Relaxed point defects in Fe4VCo3 (R-3m)

Each is one defect in a periodic cell, named by the atoms that it adds and removes. Nearby atoms may have rearranged, and its site needn't be the most stable one. Unless it was free, the lattice is the bulk crystal's, which may come from another functional.

Cu in place of one V atom (Co24CuFe32V7, net moment 120.2 μB), relaxed in r2SCAN:
64
Lattice="0 0 -9.8494 8.1013 -4.6773 -3.2831 0 -9.3546 3.2831" pbc="T T T"
Fe 6.08 -8.183 -10.669
Fe 4.055 -4.675 -10.669
Co 6.078 -10.522 -9.85
Fe 4.053 -7.015 -9.844
Co 2.028 -3.507 -9.849
Fe 6.103 -5.831 -9.057
Fe 6.103 -12.873 -8.997
Fe 4.055 -9.352 -9.027
Fe 2.029 -5.844 -9.027
Fe 0.004 -2.31 -8.997
Co 2.032 -8.182 -8.204
Co 6.078 -8.183 -8.205
Co 4.054 -4.677 -8.205
Fe 6.08 -10.522 -7.386
V 4.055 -7.014 -7.386
Fe 2.029 -3.506 -7.386
Co 4.055 -9.351 -6.566
Co 2.031 -5.845 -6.566
Co 6.077 -5.846 -6.567
Co 6.058 -12.848 -6.546
Co 0.004 -2.362 -6.546
V 4.055 -11.691 -5.744
Fe 2.007 -8.196 -5.714
Fe 6.08 -8.183 -5.744
V 0.004 -4.675 -5.744
Fe 4.054 -4.675 -5.744
Co 2.052 -10.535 -4.942
Co 6.081 -10.521 -4.922
Co 0.004 -6.988 -4.942
Fe 4.056 -7.013 -4.927
Co 2.031 -3.505 -4.922
Fe 6.081 -12.861 -4.099
Cu 0.004 -9.353 -4.103
Fe 4.055 -9.352 -4.102
Fe 2.029 -5.844 -4.102
Fe 6.081 -5.844 -4.106
Fe 0.004 -2.335 -4.099
Fe 4.056 -11.692 -3.278
Co 2.052 -8.17 -3.263
Co 6.081 -8.184 -3.283
Fe 0.004 -4.674 -3.278
Co 4.054 -4.673 -3.283
Fe 2.007 -10.509 -2.491
Fe 6.08 -10.522 -2.461
Fe 0.004 -7.04 -2.491
V 4.055 -7.013 -2.461
Fe 2.029 -3.506 -2.461
Co 6.058 -5.857 -1.659
Co 6.077 -12.859 -1.638
Fe 0.004 -9.352 -1.609
Co 4.055 -9.354 -1.639
Co 2.028 -5.843 -1.639
Co 0.004 -2.34 -1.638
V 4.055 -11.691 -0.819
Fe 2.028 -8.184 -0.816
V 0.004 -4.675 -0.819
Co 2.032 -10.523 -0.001
Co 0.004 -7.011 -0.001
V 0.004 -9.353 0.822
Fe 4.053 -11.69 1.64
Fe 0.004 -4.677 1.64
Fe 2.028 -10.521 2.46
Fe 0.004 -7.015 2.46
Fe 0.004 -9.352 3.254

Cu in place of one Fe atom (Co24CuFe31V8, net moment 114.4 μB), relaxed in r2SCAN:
64
Lattice="0 0 -9.8494 8.1013 -4.6773 -3.2831 0 -9.3546 3.2831" pbc="T T T"
Co 6.078 -5.842 -11.489
Fe 6.083 -8.182 -10.663
Fe 4.055 -4.675 -10.669
Co 6.08 -10.524 -9.851
Fe 4.055 -7.01 -9.845
Co 2.032 -3.508 -9.849
Co 6.078 -3.508 -9.849
Fe 6.081 -12.861 -9.028
Fe 4.054 -9.352 -9.027
Fe 2.029 -5.844 -9.027
Fe 6.081 -5.844 -9.027
Fe 0.004 -2.336 -9.027
Co 2.029 -8.181 -8.204
Co 6.08 -8.181 -8.204
Fe 0.004 -4.678 -8.206
Co 4.055 -4.674 -8.211
Co 2.004 -1.195 -8.22
Fe 6.083 -10.523 -7.391
Fe 0.004 -7.014 -7.386
V 4.054 -7.011 -7.381
Fe 2.03 -3.511 -7.382
Fe 6.08 -3.511 -7.382
Co 4.055 -9.355 -6.606
Fe 0.004 -9.35 -6.565
Co 2.028 -5.848 -6.565
Co 6.081 -5.849 -6.565
Fe 4.055 -2.365 -6.56
Co 0.006 -2.336 -6.563
V 4.055 -11.652 -5.727
Fe 2.046 -8.202 -5.729
Fe 6.063 -8.202 -5.729
V 0.003 -4.675 -5.744
Fe 4.054 -4.675 -5.744
Co 6.106 -10.55 -4.937
Co 0.006 -7.015 -4.926
Fe 4.055 -6.985 -4.929
Co 2.028 -3.502 -4.923
V 0.005 -9.352 -4.102
Cu 4.054 -9.353 -4.103
Fe 2.029 -5.839 -4.106
Fe 6.08 -5.839 -4.106
Fe 0.004 -2.336 -4.103
Co 2.004 -8.155 -3.268
Co 6.106 -8.155 -3.268
Fe 0.004 -4.673 -3.282
Co 4.055 -4.677 -3.278
Fe 2.046 -10.503 -2.476
Fe 6.063 -10.503 -2.476
V 4.055 -7.053 -2.478
Fe 0.004 -7.014 -2.461
Fe 2.029 -3.506 -2.461
Co 6.081 -12.856 -1.64
Fe 0.004 -9.355 -1.64
Co 4.055 -9.35 -1.599
Co 2.031 -5.842 -1.639
Co 0.002 -2.337 -1.643
Fe 4.055 -2.341 -1.644
V 4.054 -11.694 -0.824
Fe 2.026 -8.182 -0.814
V 0.004 -4.675 -0.819
Co 2.028 -10.524 -0.001
Co 0.002 -7.013 0.004
V 0.004 -9.352 0.822
Fe 2.026 -10.523 2.458

Cu in place of one Co atom (Co23CuFe32V8, net moment 115.7 μB), relaxed in r2SCAN:
64
Lattice="0 0 -9.8494 8.1013 -4.6773 -3.2831 0 -9.3546 3.2831" pbc="T T T"
Co 6.08 -3.511 -9.85
Fe 6.077 -5.845 -9.03
V 4.051 -2.353 -9.019
Fe 4.051 -11.679 -8.197
Co 2.032 -8.187 -8.203
Co 6.07 -8.187 -8.203
Co 4.051 -4.677 -8.208
Fe 6.095 -10.531 -7.391
V 4.051 -7.002 -7.397
Fe 2.024 -3.51 -7.386
Fe 6.077 -3.51 -7.386
V 0 -0.001 -7.387
Cu 4.051 -9.355 -6.566
Co 2.021 -5.844 -6.566
Co 6.08 -5.844 -6.566
Co 0 -2.339 -6.566
Fe 4.051 -2.341 -6.557
Fe 2.007 -8.178 -5.741
Fe 6.095 -8.178 -5.741
V 0 -4.677 -5.745
Fe 4.051 -4.68 -5.745
Fe 2.024 -1.171 -5.745
Co 2.032 -10.522 -4.929
Co 6.07 -10.522 -4.929
Co 0 -7.016 -4.925
Fe 4.051 -7.031 -4.936
Co 2.026 -3.509 -4.924
Co 6.076 -3.509 -4.924
Fe 0 0 -4.925
Fe 4.051 -9.36 -4.084
Fe 2.028 -5.848 -4.104
Fe 6.074 -5.848 -4.104
Fe 0.001 -2.339 -4.105
V 4.051 -2.339 -4.104
Co 2.026 -8.185 -3.282
Co 6.076 -8.185 -3.282
Fe 0.005 -4.677 -3.283
Co 4.051 -4.677 -3.283
Fe 8.096 -4.677 -3.283
Co 2.026 -1.169 -3.284
Fe 6.077 -10.525 -2.462
Fe 0.001 -7.016 -2.461
V 4.051 -7.016 -2.463
Fe 8.1 -7.016 -2.461
Fe 2.028 -3.507 -2.462
Fe 6.074 -3.507 -2.462
V 0 0.001 -2.462
Co 4.051 -9.355 -1.642
Co 2.026 -5.846 -1.642
Co 6.076 -5.846 -1.642
Co 0 -2.339 -1.642
Fe 8.1 -11.693 -0.822
Fe 2.024 -8.184 -0.821
Fe 6.077 -8.184 -0.821
V 0 -4.678 -0.821
Fe 4.051 -4.675 -0.821
Fe 2.007 -1.176 -0.825
Co 6.076 -10.524 -0.001
Co 0 -7.016 0
Fe 4.051 -7.013 -0.009
Co 2.021 -3.511 -0.001
Fe 4.051 -9.349 0.8
Fe 2.024 -5.845 0.819
Fe 0 -4.677 1.642
